Relaxed surfaces of MgSc2O4 (Fd-3m)

Miller indices refer to the conventional cell with roughly a = 8.7 Å. A slab's termination, or an adsorbate's site, needn't be the most stable one. Unless it was free, the lattice is the bulk crystal's, which may come from another functional.

A (100) slab (12 Mg, 48 O and 24 Sc atoms), relaxed in r2SCAN+rVV10 with the first 30 atoms held:
84
Lattice="6.165 0 0 0 12.3301 0 0 0 27.978" pbc="T T F"
Mg 3.083 4.624 11.809
Mg 3.083 10.789 11.809
O 1.435 1.541 12.824
O 4.73 1.541 12.824
O 1.435 7.706 12.824
O 4.73 7.706 12.824
Sc 0 0 12.899
Sc 0 3.083 12.899
Sc 0 6.165 12.899
Sc 0 9.248 12.899
O 1.435 4.624 12.974
O 4.73 4.624 12.974
O 1.435 10.789 12.974
O 4.73 10.789 12.974
Mg 3.083 1.541 13.989
Mg 3.083 7.706 13.989
O 0 3.188 15.004
O 0 6.059 15.004
O 0 9.354 15.004
O 0 12.224 15.004
Sc 1.541 4.624 15.079
Sc 4.624 4.624 15.079
Sc 1.541 10.789 15.079
Sc 4.624 10.789 15.079
O 3.083 3.188 15.154
O 3.083 6.059 15.154
O 3.083 9.354 15.154
O 3.083 12.224 15.154
Mg 0 1.541 16.169
Mg 0 7.706 16.169
O 1.534 10.789 8.425
O 4.63 10.789 8.424
O 1.735 4.624 8.488
O 4.431 4.624 8.488
O 1.671 1.38 8.644
O 4.494 1.38 8.644
Sc 3.083 3.135 8.583
Sc 3.083 6.112 8.583
O 1.671 7.867 8.644
O 4.494 7.868 8.644
Mg 0 9.328 8.74
Sc 3.082 9.336 8.679
Mg 0 12.249 8.741
Sc 3.082 12.242 8.679
Mg 0 4.624 9.498
O 3.083 3.008 10.61
O 3.083 6.24 10.61
O 3.082 0.098 10.682
Sc 1.537 1.587 10.733
Sc 4.628 1.587 10.733
Sc 1.537 7.661 10.733
Sc 4.628 7.661 10.733
O 3.082 9.15 10.682
O 0 0.224 10.764
O 0 3.015 10.793
O 0 6.233 10.793
O 0 9.024 10.764
O 4.42 10.789 17.119
Sc 3.051 0.034 17.227
O 1.681 4.624 17.229
O 4.552 4.624 17.199
Sc 3.051 9.214 17.227
O 4.554 1.466 17.332
O 1.648 1.556 17.305
Sc 3.124 3.113 17.33
Sc 3.124 6.134 17.33
O 1.648 7.692 17.305
O 4.554 7.782 17.332
O 1.602 10.789 17.291
Mg 5.896 10.789 18.305
Mg 0.001 4.624 18.502
O 3.064 0.041 19.348
O 3.165 2.732 19.331
O 3.165 6.516 19.331
O 3.064 9.206 19.348
Sc 4.718 1.442 19.363
Sc 1.517 1.584 19.351
O 6.153 2.846 19.45
O 6.153 6.402 19.45
Sc 1.517 7.664 19.351
Sc 4.718 7.806 19.363
O 0.197 9.277 19.501
O 0.197 12.301 19.501
Mg 1.899 10.789 19.578

A (100) slab (12 Mg, 48 O and 24 Sc atoms), relaxed in r2SCAN+rVV10:
84
Lattice="8.7187 0 0 0 8.7187 0 0 0 27.978" pbc="T T F"
Mg 8.373 0.346 8.418
O 2.084 0.143 8.457
O 4.22 2.047 8.5
O 6.674 4.501 8.503
O 8.578 6.637 8.458
Sc 4.235 0.039 8.588
Sc 2.234 2.217 8.607
O 0.085 2.275 8.578
Sc 8.682 4.488 8.594
Sc 6.505 6.487 8.611
O 6.446 8.637 8.581
O 1.97 4.225 8.66
O 4.496 6.751 8.655
Mg 5.447 3.274 9.472
Mg 1.277 7.443 9.588
O 8.612 0.107 10.569
O 0.056 4.343 10.632
O 4.376 8.663 10.625
Sc 6.458 0.043 10.696
O 2.082 2.26 10.652
Sc 8.681 2.259 10.691
Sc 2.215 4.35 10.673
Sc 4.366 6.509 10.666
O 6.458 6.637 10.658
O 6.597 2.131 10.785
O 4.308 4.419 10.778
O 2.297 6.421 10.828
Mg 3.25 1.112 11.803
Mg 7.6 5.462 11.814
O 6.622 0.077 12.779
O 8.646 2.098 12.776
O 2.268 4.422 12.82
O 4.299 6.456 12.815
Sc 0.014 8.705 12.806
Sc 6.546 2.189 12.89
O 4.445 2.253 12.947
Sc 4.375 4.361 12.875
Sc 2.205 6.516 12.901
O 0.079 6.621 12.93
O 2.09 8.633 12.926
O 6.48 4.289 13.015
Mg 1.082 3.27 13.963
Mg 5.452 7.629 13.964
O 0.054 8.648 14.912
Sc 4.328 2.156 15.027
O 6.455 2.262 14.997
O 4.444 4.274 15.001
Sc 8.707 6.549 15.037
O 2.089 6.612 14.981
Sc 2.159 0.002 15.053
O 4.266 0.062 15.107
O 2.234 2.096 15.112
Sc 6.519 4.345 15.121
O 8.63 4.436 15.148
O 6.607 6.457 15.151
Mg 7.652 1.103 16.113
Mg 3.283 5.471 16.124
O 2.225 0.06 17.149
O 4.237 2.061 17.099
O 8.656 6.49 17.143
Sc 0.076 4.402 17.231
Sc 6.571 6.618 17.236
Sc 2.168 2.15 17.261
O 0.075 2.278 17.269
O 2.158 4.304 17.302
O 4.451 6.619 17.275
Sc 4.319 8.71 17.254
O 6.478 8.702 17.295
O 6.641 4.466 17.359
Mg 5.257 3.084 18.339
Mg 1.087 7.633 18.456
Sc 6.57 0.129 19.333
Sc 0.028 2.127 19.316
O 2.037 2.391 19.272
O 0.088 4.277 19.346
Sc 2.299 4.398 19.339
Sc 4.299 6.576 19.32
O 6.449 6.634 19.349
O 4.563 8.585 19.267
O 8.578 0.142 19.425
O 2.314 6.407 19.428
O 6.674 2.277 19.47
O 4.45 4.502 19.47
Mg 6.879 4.706 19.509

A (210) slab (12 Mg, 48 O and 24 Sc atoms), relaxed in r2SCAN+rVV10 with the first 34 atoms held:
84
Lattice="8.7187 0 0 -4.3593 9.7478 0 0 0 26.7314" pbc="T T F"
O 6.614 4 11.349
O 0.075 8.74 11.282
O 2.105 3.799 11.416
Sc 0 3.899 11.383
Sc 2.18 8.773 11.383
O 4.284 8.807 11.483
Mg 5.449 2.437 11.87
O 2.105 1.075 12.324
O -0.075 5.815 12.257
O 6.614 0.874 12.391
Sc 0 0.975 12.357
Sc -2.18 5.849 12.357
O 4.434 5.882 12.458
Mg -1.09 9.26 12.845
O 0.075 2.891 13.232
Sc 2.18 2.924 13.332
Sc 4.359 7.798 13.332
O 2.255 7.899 13.299
O 4.284 2.958 13.433
O -2.255 7.698 13.366
Mg 1.09 6.336 13.82
O 4.284 9.714 14.206
Sc 6.539 0 14.307
O 2.255 4.773 14.34
Sc 4.359 4.874 14.307
O 6.464 4.974 14.273
O 4.434 0.034 14.407
Mg -1.09 3.412 14.794
O 2.255 2.05 15.248
O 4.434 6.79 15.181
O 6.464 1.849 15.315
Sc 4.359 1.95 15.282
Sc -2.18 6.823 15.282
O -0.075 6.857 15.382
O -2.46 5.63 7.431
O 2.451 6.045 7.434
Sc 4.472 6.231 7.646
Mg 1.447 4.615 8.23
O 6.329 2.933 8.493
O 2.394 2.965 8.487
Sc 2.185 7.766 8.504
O 4.237 7.959 8.452
O 0.179 7.883 8.646
Sc 4.368 3.121 8.729
Sc -2.062 4.892 9.165
Mg 7.35 1.558 9.282
O 4.44 4.979 9.359
O 2.273 0.076 9.527
O -0.002 4.901 9.498
Sc -0.131 9.634 9.525
O 2.031 9.666 9.453
Mg -3.234 8.305 9.93
Sc 2.116 1.904 10.276
O 4.278 1.912 10.293
O -2.079 6.7 10.41
Sc -0.028 6.812 10.385
O 2.12 6.915 10.363
O 0.05 1.987 10.505
Mg 3.27 5.38 10.96
Mg 1.058 0.533 15.792
O 4.255 3.811 16.232
Sc 2.084 3.916 16.197
O -2.2 8.695 16.299
O 2.097 8.899 16.258
O 0.019 3.989 16.372
Sc -0.02 8.788 16.359
Mg 3.279 7.344 16.762
O 4.513 0.987 17.161
Sc 6.685 1.044 17.176
O 2.132 5.771 17.237
O -2.114 5.99 17.222
O -0.057 1.131 17.308
Sc -0.004 5.96 17.398
Mg 5.555 4.47 17.775
Sc -0.065 3.002 18.15
O 2.064 3.049 18.111
Sc -2.488 7.798 18.091
O -0.345 7.811 18.1
O 6.611 2.807 18.157
Mg 3.927 2.472 18.257
O 4.39 7.52 18.326
Sc 2.409 4.897 19.003
O 0.354 4.813 19.074
O 4.21 4.172 19.16

A (310) slab (16 Mg, 64 O and 32 Sc atoms), relaxed in r2SCAN+rVV10:
112
Lattice="8.7187 0 0 0 13.7855 0 0 0 26.0231" pbc="T T F"
O 2.456 5.72 7.448
O 6.212 5.339 7.505
Sc 4.463 5.964 7.76
O 0.065 0.752 8.121
Sc 2.099 7.552 8.242
Sc 1.89 0.809 8.31
O 4.036 0.804 8.296
O 4.247 7.925 8.271
O 0.14 7.714 8.383
Mg 1.45 4.405 8.455
O 2.245 2.721 8.945
O 2.067 9.549 8.916
O 6.529 9.786 8.913
Mg 4.007 9.932 8.866
Sc 4.439 2.668 8.977
O 6.387 2.749 9.037
Sc 8.617 9.648 8.972
Sc 6.623 4.695 9.301
O 4.392 4.797 9.442
Mg 7.616 1.332 9.515
O 8.703 4.852 9.639
O 8.608 11.558 9.576
O 4.476 11.683 9.638
Mg 5.678 8.183 9.671
Sc 6.637 11.675 9.667
Sc 4.299 13.708 10.073
O 2.179 0.081 10.207
Sc 8.688 6.856 10.246
O 2.102 6.954 10.195
O 6.646 6.677 10.293
O 6.414 13.652 10.266
O 4.258 1.963 10.868
O 0.02 8.901 10.877
O 4.253 9.084 10.903
Mg 1.046 12.384 10.927
Sc 2.188 2.053 11.02
Mg 3.288 5.498 10.98
Sc 2.107 8.96 10.97
O 0.082 2.073 11.102
Sc 8.68 4.094 11.618
O 6.625 4.195 11.594
O 6.443 11.149 11.633
O 2.1 4.032 11.674
O 2.215 10.911 11.708
Sc 4.314 11.084 11.693
O 8.638 6.126 12.235
O 4.39 13.07 12.185
Mg 5.438 2.765 12.302
Sc 6.522 6.107 12.283
Sc 6.483 13.166 12.289
O 4.43 6.266 12.404
Mg 7.604 9.666 12.361
O 8.61 13.155 12.426
O 2.243 8.344 12.937
Sc 0.007 1.378 13.044
O 2.085 1.481 13.026
O 6.445 8.168 12.997
Sc 4.366 8.272 12.979
O 6.602 1.306 13.087
O 0.071 3.384 13.619
O 4.251 10.281 13.597
Sc 2.163 3.543 13.74
Mg 1.079 6.885 13.721
Sc 2.124 10.27 13.734
Mg 3.245 13.769 13.662
O 4.279 3.523 13.788
O 0.031 10.365 13.838
O 6.459 5.618 14.349
Sc 8.673 12.351 14.33
O 6.575 12.525 14.315
O 2.266 5.455 14.429
Sc 4.321 5.556 14.405
O 2.083 12.286 14.39
O 4.441 7.577 14.922
Mg 7.647 4.152 15.043
Sc 6.548 7.597 15.003
O 8.612 0.566 15.12
O 4.379 0.749 15.146
Sc 6.466 0.69 15.053
Mg 5.405 11.051 15.096
O 8.617 7.686 15.156
O 2.286 2.973 15.73
O 6.461 2.696 15.828
Sc 4.329 2.794 15.777
O 6.539 9.569 15.816
O 2.055 9.783 15.757
Sc 8.658 9.727 15.95
Mg 1.319 1.467 16.352
O 4.344 4.797 16.384
O 0.116 11.752 16.385
Sc 2.278 11.76 16.356
O 4.249 11.877 16.447
Mg 3.257 8.318 16.508
O 0.032 4.853 16.581
Sc 2.263 4.955 16.722
O 2.028 6.9 16.986
Sc 0.08 6.982 17.046
Sc 4.258 0.002 17.051
O 6.426 0.1 17.107
O 6.604 6.929 17.078
O 2.17 13.65 17.11
Mg 8.366 13.503 17.157
O 4.5 1.936 17.641
Mg 5.809 5.245 17.568
Sc 6.249 8.841 17.713
O 8.395 8.846 17.727
O 8.606 1.725 17.752
Sc 6.458 2.097 17.781
O 4.424 8.897 17.902
Sc 0.104 3.686 18.263
O 1.853 4.311 18.518
O 6.815 3.93 18.575

A (111) slab (12 Mg, 48 O and 24 Sc atoms), relaxed in r2SCAN+rVV10:
84
Lattice="6.165 0 0 0 10.6782 0 0 0 30.0012" pbc="T T F"
Sc 4.624 2.743 7.572
O 4.624 1.074 8.524
Mg 4.624 9.787 8.496
O 3.23 3.449 8.622
O 6.017 3.449 8.622
O 0.042 8.888 8.795
O 3.04 8.888 8.795
O 1.541 0.94 8.938
O 4.624 6.129 8.949
O 1.541 6.181 8.89
Mg 1.541 4.333 9.073
Sc 0.023 7.134 9.786
Sc 3.06 7.134 9.786
Sc 1.541 9.719 9.795
Sc 0.024 1.712 9.99
Sc 3.059 1.712 9.99
Sc 4.624 4.499 10.06
O 1.541 2.715 11.003
O 1.541 8.017 11.044
O 4.624 2.622 11.057
O 0.07 0.084 11.177
O 3.012 0.084 11.177
O 3.167 5.324 11.196
O 6.08 5.324 11.196
O 4.624 7.869 11.187
Mg 4.624 9.736 11.864
Mg 1.541 4.501 11.986
Sc 4.624 6.291 12.435
Sc 1.541 0.816 12.483
Mg 1.541 7.998 13.034
Mg 4.624 2.665 13.089
O 0.124 1.724 13.748
O 2.959 1.724 13.748
O 4.624 4.562 13.805
O 3.184 7.049 13.786
O 6.063 7.049 13.786
O 1.541 9.911 13.752
O 1.541 4.453 13.928
O 4.624 9.783 13.874
Sc 1.541 2.67 15.001
Sc 3.099 5.342 15.002
Sc 6.148 5.342 15.002
Sc 4.624 8.009 15.001
Sc 3.099 10.675 14.999
Sc 6.148 10.675 14.999
O 1.541 0.886 16.074
O 4.624 6.235 16.128
O 4.624 0.777 16.196
O 1.541 6.106 16.249
O 3.184 8.968 16.216
O 6.063 8.968 16.216
O 0.124 3.615 16.253
O 2.959 3.615 16.253
Mg 4.624 2.674 16.912
Mg 1.541 8.019 16.967
Sc 1.541 4.523 17.519
Sc 4.624 9.727 17.567
Mg 1.541 0.838 18.015
Mg 4.624 6.281 18.137
O 3.167 0.015 18.805
O 6.08 0.015 18.805
O 0.07 5.255 18.825
O 3.012 5.255 18.825
O 4.624 8.148 18.814
O 4.624 2.717 18.944
O 1.541 2.624 18.998
O 1.541 8 18.957
Sc 4.624 0.84 19.941
Sc 0.024 3.627 20.012
Sc 3.059 3.627 20.012
Sc 1.541 6.298 20.206
Sc 0.023 8.884 20.215
Sc 3.06 8.884 20.215
Mg 1.541 1.006 20.928
O 1.541 4.399 21.063
O 1.541 9.836 21.111
O 4.624 9.889 21.052
O 0.042 7.129 21.206
O 3.04 7.129 21.206
O 3.23 1.89 21.379
O 6.017 1.89 21.379
O 4.624 4.265 21.477
Mg 4.624 6.23 21.505
Sc 4.624 2.597 22.429

A (100) slab (20 Mg, 80 O and 40 Sc atoms), relaxed in r2SCAN+rVV10 with the first 54 atoms held:
140
Lattice="6.165 0 0 0 12.3301 0 0 0 36.6967" pbc="T T F"
O 0 3.188 15.004
O 0 6.059 15.004
O 0 9.354 15.004
O 0 12.224 15.004
Sc 1.541 4.624 15.079
Sc 4.624 4.624 15.079
Sc 1.541 10.789 15.079
Sc 4.624 10.789 15.079
O 3.083 3.188 15.154
O 3.083 6.059 15.154
O 3.083 9.354 15.154
O 3.083 12.224 15.154
Mg 0 1.541 16.169
Mg 0 7.706 16.169
O 1.647 4.624 17.184
O 4.518 4.624 17.184
O 1.647 10.789 17.184
O 4.518 10.789 17.184
Sc 3.083 0 17.259
O 1.647 1.541 17.333
O 4.518 1.541 17.333
Sc 3.083 3.083 17.259
Sc 3.083 6.165 17.259
O 1.647 7.706 17.333
O 4.518 7.706 17.333
Sc 3.083 9.248 17.259
Mg 0 4.624 18.348
Mg 0 10.789 18.348
O 3.083 0.106 19.363
Sc 1.541 1.541 19.438
Sc 4.624 1.541 19.438
O 3.083 2.977 19.363
O 3.083 6.271 19.363
Sc 1.541 7.706 19.438
Sc 4.624 7.706 19.438
O 3.083 9.142 19.363
O 0 0.106 19.513
O 0 2.977 19.513
O 0 6.271 19.513
O 0 9.142 19.513
Mg 3.083 4.624 20.528
Mg 3.083 10.789 20.528
O 1.435 1.541 21.543
O 4.73 1.541 21.543
O 1.435 7.706 21.543
O 4.73 7.706 21.543
Sc 0 0 21.618
Sc 0 3.083 21.618
Sc 0 6.165 21.618
Sc 0 9.248 21.618
O 1.435 4.624 21.693
O 4.73 4.624 21.693
O 1.435 10.789 21.693
O 4.73 10.789 21.693
O 1.535 10.789 8.432
O 4.63 10.789 8.432
O 1.734 4.624 8.482
O 4.431 4.624 8.482
O 1.672 1.382 8.649
O 4.492 1.382 8.649
Sc 3.082 3.136 8.578
Sc 3.082 6.112 8.578
O 1.672 7.866 8.649
O 4.493 7.866 8.649
Mg 0 9.325 8.74
Sc 3.083 9.337 8.692
Sc 3.082 12.241 8.692
Mg 0 12.253 8.741
Mg 0 4.624 9.494
O 3.082 3.016 10.607
O 3.083 6.232 10.607
O 3.082 0.102 10.694
Sc 1.541 1.598 10.737
Sc 4.624 1.598 10.738
Sc 1.541 7.649 10.737
Sc 4.624 7.649 10.737
O 3.082 9.146 10.694
O 0 0.233 10.759
O 0 3.023 10.797
O 0 6.225 10.797
O 0 9.015 10.759
Mg 3.082 4.624 11.815
Mg 3.083 10.789 11.838
O 1.44 1.552 12.829
O 4.725 1.552 12.829
O 1.44 7.695 12.829
O 4.725 7.695 12.829
Sc 0 3.091 12.905
Sc 0 6.157 12.905
Sc 0 9.251 12.863
Sc 0 12.326 12.863
O 1.442 4.624 12.982
O 4.723 4.624 12.982
O 1.424 10.789 12.971
O 4.741 10.789 12.971
Mg 3.083 1.54 14
Mg 3.083 7.708 14
Mg 3.079 1.51 22.709
Mg 3.079 7.737 22.709
O 6.136 3.197 23.724
Sc 4.57 4.624 23.747
O 6.136 6.051 23.724
O 0.018 9.358 23.72
O 0.018 12.22 23.72
O 3.027 3.187 23.841
Sc 1.491 4.624 23.805
O 3.027 6.061 23.841
Sc 1.564 10.789 23.847
Sc 4.636 10.789 23.819
O 3.108 9.353 23.911
O 3.108 12.224 23.911
Mg 0.021 1.524 24.865
Mg 0.021 7.724 24.865
O 4.407 4.624 25.803
Sc 3.053 3.046 25.92
Sc 3.053 6.202 25.92
O 4.576 10.789 25.935
O 1.659 1.516 26.02
O 4.567 1.62 26.042
O 1.599 4.624 26.003
O 4.567 7.628 26.042
O 1.659 7.732 26.02
O 1.697 10.789 25.969
Sc 3.149 9.276 26.074
Sc 3.149 12.302 26.074
Mg 5.889 4.624 26.988
Mg 0.015 10.789 27.247
O 3.069 3.048 28.045
O 3.069 6.199 28.045
O 3.177 0.363 28.064
Sc 1.525 1.508 28.065
Sc 4.729 1.662 28.076
Sc 4.729 7.586 28.076
Sc 1.525 7.74 28.065
O 3.177 8.885 28.064
O 6.161 0.248 28.175
O 0.201 3.12 28.201
O 0.2 6.128 28.201
O 6.161 9 28.175
Mg 1.893 4.624 28.264
